Relaxed surfaces of Sn2Sb2Se5 (P-3m1)

Miller indices refer to the conventional cell with roughly a = 4.0 Å, c = 16.2 Å. A slab's termination, or an adsorbate's site, needn't be the most stable one. Unless it was free, the lattice is the bulk crystal's, which may come from another functional.

A (0001) slab (2 Sb, 5 Se and 2 Sn atoms), relaxed in r2SCAN+rVV10:
9
Lattice="4.1133 0 0 -2.0567 3.5622 0 0 0 28.1076" pbc="T T F"
Se 2.057 1.187 7.146
Sb 0 0 8.615
Se 0 2.375 10.503
Sn 2.057 1.187 12.246
Se 0 0 14.054
Sn 0 2.375 15.862
Se 2.057 1.187 17.604
Sb 0 0 19.493
Se 0 2.375 20.961
